Relaxed surfaces of Ti2SiGe3 (Amm2)

Miller indices refer to the conventional cell with roughly a = 3.6 Å, b = 3.6 Å, c = 14.0 Å. A slab's termination, or an adsorbate's site, needn't be the most stable one. Unless it was free, the lattice is the bulk crystal's, which may come from another functional.

A (001) slab (6 Ge, 2 Si and 4 Ti atoms), relaxed in r2SCAN with the first 4 atoms held:
12
Lattice="3.6109 0 0 0 3.6391 0 0 0 27.1801" pbc="T T F"
Ti 0 1.82 12.052
Ge 1.805 0 12.705
Ge 1.805 1.82 14.475
Ti 0 0 15.124
Ge 0 1.82 7.399
Ti 1.805 0 8.004
Si 0 0 10.008
Ge 1.805 1.82 10.022
Si 1.805 0 17.163
Ge 0 1.82 17.157
Ti 1.805 1.82 19.172
Ge 0 0 19.776

A (113) slab (15 Ge, 5 Si and 10 Ti atoms), relaxed in r2SCAN with the first 6 atoms held:
30
Lattice="5.1265 0 0 -1.3116 8.0965 0 0 0 24.0538" pbc="T T F"
Ti 2.563 3.645 11.862
Ge 3.835 6.387 11.884
Ge 1.292 1.255 12.028
Si 3.855 1.251 12.026
Ge 0 4.22 12.171
Ti 1.272 6.957 12.192
Ge -0.054 0.698 7.195
Ge 1.25 3.703 7.349
Ge 0.028 6.717 7.384
Si 3.795 3.747 7.461
Ti 2.596 6.175 7.56
Ti 2.536 1.249 7.776
Ge 1.243 7.504 9.595
Si 1.275 2.502 9.693
Ge 3.859 2.477 9.719
Ti 0.003 4.915 9.655
Ti 0.035 0.05 9.903
Ge 2.565 5.349 9.92
Ti -0.011 2.458 14.148
Ge 1.263 5.256 14.137
Ge 3.876 0.026 14.331
Si 1.292 0.009 14.363
Ti 3.832 5.688 14.403
Ge 2.596 3.104 14.458
Ti 2.591 1.262 16.276
Ti 1.251 4.431 16.499
Si 2.521 6.862 16.602
Ge 3.807 3.893 16.671
Ge -0.02 6.907 16.704
Ge 0.059 1.803 16.856

A (102) slab (15 Ge, 5 Si and 10 Ti atoms), relaxed in r2SCAN with the first 14 atoms held:
30
Lattice="3.6109 0 0 -1.8054 8.0008 0 0 0 30.0894" pbc="T T F"
Ti 1.805 7.922 11.691
Ti 0 3.484 11.914
Si 0 6.119 12.612
Ge 1.805 1.326 13.017
Ge 1.805 3.731 13.832
Ge 1.805 6.942 14.235
Ti 0 1.576 14.932
Ti 0 5.139 15.155
Si 0 7.774 15.853
Ge 1.805 2.981 16.258
Ge 1.805 5.386 17.073
Ge 0 0.597 17.476
Ti 0 3.232 18.173
Ti 0 6.795 18.396
Ge 1.805 0.033 7.357
Ge 1.806 3.705 7.613
Ti 1.806 6.296 8.506
Ti 0 1.716 8.697
Si 0 4.418 9.204
Ge 0 7.787 9.782
Ge 1.805 2.199 10.519
Ge 1.805 5.294 10.969
Si 1.805 1.428 19.114
Ge 1.806 4.525 19.565
Ge 1.805 6.926 20.308
Ge 0 2.269 20.857
Ti 0 4.992 21.408
Ti 1.805 0.412 21.573
Si 1.805 3.028 22.408
Ge 1.806 6.685 22.734

A (115) slab (18 Ge, 6 Si and 12 Ti atoms), relaxed in r2SCAN with the first 14 atoms held:
36
Lattice="5.1265 0 0 1.2317 9.5829 0 0 0 25.904" pbc="T T F"
Ge 2.503 8.707 10.931
Ge 5.107 1.298 11.162
Ti 2.543 1.78 11.595
Ge 1.252 4.146 11.999
Si 3.815 4.142 11.996
Ti 2.523 6.508 12.4
Ge 5.087 6.993 12.836
Ge 3.795 9.167 13.068
Ti 5.127 0.066 13.501
Si 1.272 2.428 13.902
Ge 3.835 2.432 13.905
Ti 5.107 4.794 14.306
Ge 2.543 5.279 14.742
Ge 1.252 7.453 14.973
Ge 5.048 5.205 7.351
Ti 2.497 5.255 7.955
Ge 1.227 7.67 8.108
Si 3.795 7.648 8.198
Ti 1.351 0.414 8.813
Ge 3.945 0.962 8.784
Ge 2.453 2.906 9.022
Ti 5.082 3.541 9.652
Si 1.231 5.938 10.081
Ge 3.826 5.915 10.107
Ti 5.078 8.309 10.587
Ti 3.809 7.849 15.315
Si 3.824 0.636 15.828
Ge 1.291 0.661 15.79
Ti 2.571 3.034 16.252
Ge 5.198 3.665 16.872
Ge 3.714 5.617 17.119
Ti 1.19 6.16 17.09
Si 2.484 8.507 17.693
Ge 5.045 8.489 17.802
Ti 5.133 1.318 17.949
Ge 2.579 1.369 18.555
